Relaxed structures: Imma Zn2SnO4(010) [spinel (110)] on F-43m GaSb(110)

1 cell of Zn2SnO4(010) on 2 of GaSb(110), with [100] along [001]; the film is strained by +2.1% and −0.2% in the plane and −0.4% along its normal. The learned potential PET-MAD placed the film on the substrate, for up to three pairs of terminations. DFT then relaxed up to 6 Å on each side of the interface, with the rest of the substrate held and the rest of the film rigid, and the same atoms of each slab alone.

The strained slab of Imma Zn2SnO4(010) [spinel (110)] alone (64 O, 16 Sn and 32 Zn atoms), relaxed in r2SCAN+rVV10:
112
Lattice="0 6.1097 0 -8.6404 0 0 0 0 38.4" pbc="T T F"
O -8.124 1.973 7.645
O -4.294 1.973 7.555
O -4.307 5.028 7.556
O -0.478 5.028 7.644
Sn -6.178 1.973 7.797
Sn -2.423 5.028 7.798
Zn -8.621 0.446 9.019
Zn -8.621 3.501 9.018
O -2.175 0.365 9.262
O -6.426 0.526 9.262
Zn -3.368 1.973 9.293
O -6.426 3.419 9.262
O -2.176 3.581 9.262
Zn -5.234 5.028 9.294
O -8.547 1.974 10.565
O -0.054 5.028 10.565
Sn -6.534 1.973 10.796
Sn -2.068 5.028 10.796
O -4.48 1.973 10.915
O -4.122 5.028 10.915
O -2.112 0.336 12.325
Zn -4.3 0.447 12.314
O -6.489 0.557 12.325
Zn -0.918 1.974 12.291
O -6.488 3.391 12.325
Zn -4.301 3.501 12.314
O -2.114 3.611 12.325
Zn -7.683 5.028 12.291
O -4.419 1.973 13.755
O -4.183 5.032 13.754
Sn -6.46 1.974 13.866
Sn -2.141 5.028 13.867
O -8.502 1.977 13.978
O -0.099 5.028 13.978
O -2.136 0.332 15.418
Zn -8.622 0.447 15.418
O -6.465 0.56 15.419
Zn -3.348 1.982 15.419
O -6.463 3.39 15.419
Zn -8.621 3.503 15.419
O -2.139 3.611 15.419
Zn -5.253 5.021 15.419
O -8.503 1.977 16.86
O -0.098 5.027 16.861
Sn -6.461 1.973 16.972
Sn -2.14 5.029 16.972
O -4.419 1.973 17.084
O -4.182 5.032 17.084
O -2.143 0.335 18.524
Zn -4.301 0.448 18.525
O -6.459 0.557 18.525
Zn -0.933 1.966 18.525
O -6.456 3.387 18.524
Zn -4.302 3.502 18.524
O -2.145 3.615 18.524
Zn -7.668 5.037 18.525
O -4.419 1.973 19.966
O -4.183 5.032 19.965
Sn -6.46 1.974 20.078
Sn -2.141 5.028 20.078
O -8.502 1.977 20.189
O -0.099 5.028 20.189
O -2.136 0.332 21.63
Zn -8.622 0.447 21.63
O -6.465 0.56 21.63
Zn -3.348 1.982 21.631
O -6.463 3.39 21.63
Zn -8.621 3.503 21.631
O -2.139 3.611 21.63
Zn -5.253 5.021 21.631
O -8.503 1.977 23.071
O -0.098 5.027 23.072
Sn -6.461 1.973 23.184
Sn -2.14 5.029 23.183
O -4.419 1.973 23.295
O -4.182 5.032 23.295
O -2.143 0.335 24.736
Zn -4.301 0.448 24.737
O -6.459 0.557 24.736
Zn -0.933 1.966 24.736
O -6.456 3.387 24.736
Zn -4.302 3.502 24.736
O -2.145 3.615 24.736
Zn -7.668 5.037 24.736
O -4.419 1.973 26.178
O -4.183 5.032 26.177
Sn -6.46 1.974 26.289
Sn -2.141 5.028 26.29
O -8.507 1.973 26.375
O -0.095 5.029 26.375
Zn -3.269 1.972 27.749
Zn -5.332 5.028 27.749
O -2.084 0.326 27.838
Zn -8.621 0.446 27.783
O -6.517 0.565 27.837
O -6.517 3.381 27.838
Zn -8.62 3.502 27.782
O -2.085 3.619 27.837
O -8.533 1.973 29.285
O -4.435 1.972 29.326
O -4.168 5.027 29.326
O -0.07 5.026 29.284
Sn -6.504 1.973 29.486
Sn -2.098 5.027 29.484
Zn -1.416 1.971 30.421
Zn -7.187 5.027 30.42
Zn -4.3 0.446 30.603
Zn -4.301 3.5 30.603
O -2.376 0.403 30.846
O -6.227 0.487 30.848
O -6.226 3.459 30.847
O -2.375 3.542 30.846

The interface (22 Ga, 64 O, 22 Sb, 16 Sn and 32 Zn atoms), relaxed in r2SCAN+rVV10:
156
Lattice="0 6.1097 0 -8.6404 0 0 0 0 60.48" pbc="T T F"
Sb -6.486 1.736 6.626
Sb -2.166 1.736 6.626
Ga -4.328 0.458 7.406
Ga -0.007 0.458 7.406
Ga -6.476 3.026 8.964
Ga -2.155 3.026 8.964
Sb -8.637 4.568 9.092
Sb -4.317 4.568 9.092
Ga -8.637 0.015 11.235
Ga -4.317 0.015 11.235
Sb -6.477 1.552 11.199
Sb -2.157 1.552 11.199
Ga -6.48 3.055 13.381
Ga -2.16 3.055 13.381
Sb -4.32 4.582 13.381
Sb 0 4.582 13.381
Ga -4.32 0 15.541
Ga 0 0 15.541
Sb -6.48 1.527 15.541
Sb -2.16 1.527 15.541
Ga -6.48 3.055 17.701
Ga -2.16 3.055 17.701
Sb -4.32 4.582 17.701
Sb 0 4.582 17.701
Ga -4.32 0 19.861
Ga 0 0 19.861
Sb -6.48 1.527 19.861
Sb -2.16 1.527 19.861
Ga -6.48 3.055 22.021
Ga -2.16 3.055 22.021
Sb -4.32 4.582 22.021
Sb 0 4.582 22.021
Sb -6.497 1.496 24.148
Sb -2.147 1.478 24.121
Ga -8.635 6.056 24.236
Ga -4.33 6.096 24.211
Ga -2.13 3.075 26.182
Ga -6.482 3.042 26.26
Sb -4.316 4.51 26.351
Sb -8.626 4.567 26.459
Sb -2.255 1.562 28.303
Ga -4.401 0.036 28.413
Sb -6.493 1.624 28.446
Ga -0.022 0.246 28.481
O -4.239 5.886 30.412
O -0.159 5.955 30.44
Zn -2.198 2.867 30.607
O -0.167 2.853 30.616
O -4.181 2.959 30.657
Zn -2.228 6.016 30.727
Zn -5.351 1.49 30.796
Zn -7.818 4.371 30.988
Sn -4.362 4.431 31.943
O -2.285 4.458 31.937
Sn -8.63 1.387 31.958
O -2.042 1.363 32.026
O -6.621 1.353 32.22
O -6.382 4.453 32.188
O -4.346 5.837 33.536
O -0.004 6.072 33.54
Zn -3.189 1.394 33.635
O -8.635 2.789 33.586
O -4.359 3.032 33.591
Zn -1.194 4.422 33.606
Zn -6.493 5.959 33.644
Zn -6.488 2.899 33.652
O -6.626 1.37 35.042
O -6.367 4.438 35.034
Sn -0.031 1.373 35.114
Sn -4.322 4.437 35.114
O -2.063 1.375 35.247
O -2.288 4.434 35.236
Zn -5.542 1.385 36.673
O -0.017 2.794 36.673
Zn -2.175 2.906 36.673
O -4.334 3.015 36.673
Zn -7.448 4.424 36.673
O -4.33 5.845 36.672
Zn -2.176 5.96 36.672
O -0.02 6.073 36.673
O -2.057 1.38 38.114
O -2.293 4.431 38.115
Sn -0.015 1.377 38.226
Sn -4.335 4.432 38.226
O -6.613 1.377 38.338
O -6.377 4.435 38.338
Zn -3.128 1.369 39.779
O -0.01 2.79 39.778
Zn -6.496 2.906 39.778
O -4.34 3.018 39.778
Zn -1.222 4.44 39.779
O -4.338 5.848 39.778
Zn -6.495 5.961 39.779
O -0.013 6.07 39.779
O -6.613 1.376 41.22
O -6.377 4.435 41.219
Sn -0.015 1.377 41.331
Sn -4.336 4.432 41.332
O -2.056 1.38 41.443
O -2.293 4.432 41.443
Zn -5.542 1.385 42.885
O -0.017 2.794 42.884
Zn -2.175 2.906 42.885
O -4.334 3.015 42.884
Zn -7.448 4.424 42.885
O -4.33 5.845 42.884
Zn -2.176 5.96 42.884
O -0.02 6.073 42.884
O -2.057 1.38 44.325
O -2.293 4.431 44.326
Sn -0.015 1.377 44.438
Sn -4.335 4.432 44.437
O -6.613 1.377 44.549
O -6.377 4.435 44.549
Zn -3.128 1.369 45.99
O -0.01 2.79 45.99
Zn -6.496 2.906 45.989
O -4.34 3.018 45.99
Zn -1.222 4.44 45.99
O -4.338 5.848 45.99
Zn -6.495 5.961 45.991
O -0.013 6.07 45.99
O -6.613 1.376 47.432
O -6.377 4.435 47.431
Sn -0.015 1.377 47.543
Sn -4.336 4.432 47.543
O -2.056 1.38 47.655
O -2.293 4.432 47.655
Zn -5.562 1.376 49.122
O -8.63 2.794 49.084
Zn -2.174 2.906 49.097
O -4.361 3.013 49.084
Zn -7.428 4.432 49.122
O -4.36 5.85 49.084
Zn -2.175 5.959 49.096
O -8.631 6.068 49.083
O -2.001 1.376 50.499
O -2.349 4.43 50.5
Sn -8.588 1.376 50.617
Sn -4.402 4.431 50.616
O -6.57 1.376 50.843
O -6.421 4.431 50.843
Zn -3.106 1.376 52.131
O -0.043 2.83 52.149
O -4.309 2.975 52.149
Zn -1.244 4.429 52.133
O -4.307 5.885 52.148
O -0.044 6.031 52.148
Zn -6.496 2.904 52.383
Zn -6.494 5.96 52.385
Sn -0.288 1.374 53.614
Sn -4.063 4.429 53.614
O -6.982 1.375 53.75
O -6.009 4.432 53.752
O -2.173 1.379 53.856
O -2.178 4.432 53.857

The strained slab of Imma Zn2SnO4(010) [spinel (110)] alone (64 O, 16 Sn and 32 Zn atoms), relaxed in r2SCAN+rVV10:
112
Lattice="0 6.1097 0 -8.6404 0 0 0 0 38.4" pbc="T T F"
O -0.25 2.839 7.557
O -4.099 2.926 7.559
O -4.098 5.895 7.558
O -0.25 5.98 7.558
Zn -2.175 2.883 7.81
Zn -2.174 5.938 7.81
Zn -5.054 1.355 7.99
Zn -7.935 4.41 7.989
Sn -8.613 1.355 8.914
Sn -4.377 4.411 8.914
O -6.588 1.355 9.117
O -2.041 1.355 9.086
O -6.401 4.411 9.117
O -2.308 4.41 9.087
O -8.601 2.763 10.558
Zn -6.494 2.884 10.617
O -4.387 3.004 10.559
O -4.387 5.819 10.558
Zn -6.494 5.939 10.618
O -8.601 6.058 10.559
Zn -3.201 1.356 10.668
Zn -1.147 4.41 10.668
O -6.612 1.357 12.021
O -6.378 4.411 12.021
Sn -0.015 1.357 12.102
Sn -4.334 4.411 12.102
O -2.052 1.358 12.249
O -2.297 4.411 12.249
Zn -5.541 1.365 13.665
O -0.017 2.773 13.665
Zn -2.174 2.886 13.666
O -4.333 2.995 13.665
Zn -7.447 4.404 13.665
O -4.33 5.825 13.665
Zn -2.175 5.94 13.665
O -0.019 6.053 13.665
O -2.056 1.36 15.106
O -2.292 4.411 15.107
Sn -0.015 1.357 15.218
Sn -4.334 4.412 15.218
O -6.613 1.357 15.33
O -6.376 4.415 15.33
Zn -3.127 1.349 16.771
O -0.009 2.77 16.77
Zn -6.495 2.885 16.77
O -4.339 2.998 16.771
Zn -1.221 4.42 16.771
O -4.337 5.828 16.771
Zn -6.494 5.941 16.771
O -0.013 6.05 16.771
O -6.612 1.356 18.213
O -6.376 4.415 18.212
Sn -0.014 1.357 18.324
Sn -4.335 4.411 18.324
O -2.056 1.36 18.436
O -2.292 4.411 18.436
Zn -5.541 1.365 19.877
O -0.017 2.773 19.876
Zn -2.174 2.886 19.877
O -4.333 2.995 19.877
Zn -7.447 4.404 19.877
O -4.33 5.825 19.876
Zn -2.175 5.94 19.876
O -0.019 6.053 19.876
O -2.056 1.36 21.317
O -2.292 4.411 21.318
Sn -0.015 1.357 21.43
Sn -4.334 4.412 21.43
O -6.613 1.357 21.541
O -6.376 4.415 21.541
Zn -3.127 1.349 22.983
O -0.009 2.77 22.982
Zn -6.495 2.885 22.982
O -4.339 2.998 22.982
Zn -1.221 4.42 22.983
O -4.337 5.828 22.982
Zn -6.494 5.941 22.983
O -0.013 6.05 22.982
O -6.612 1.356 24.424
O -6.376 4.415 24.423
Sn -0.014 1.357 24.535
Sn -4.335 4.411 24.536
O -2.056 1.36 24.647
O -2.292 4.411 24.647
Zn -5.561 1.356 26.114
O -8.629 2.774 26.076
Zn -2.173 2.886 26.089
O -4.36 2.993 26.076
Zn -7.427 4.412 26.114
O -4.359 5.83 26.076
Zn -2.174 5.939 26.088
O -8.63 6.048 26.076
O -2.001 1.356 27.491
O -2.348 4.41 27.493
Sn -8.588 1.356 27.609
Sn -4.401 4.411 27.608
O -6.569 1.356 27.835
O -6.42 4.411 27.835
Zn -3.105 1.355 29.124
O -0.043 2.81 29.141
O -4.308 2.954 29.141
Zn -1.243 4.409 29.125
O -4.307 5.864 29.14
O -0.043 6.01 29.14
Zn -6.495 2.884 29.375
Zn -6.494 5.94 29.377
Sn -0.287 1.354 30.606
Sn -4.062 4.409 30.606
O -6.981 1.354 30.742
O -6.008 4.412 30.744
O -2.172 1.359 30.849
O -2.177 4.412 30.849
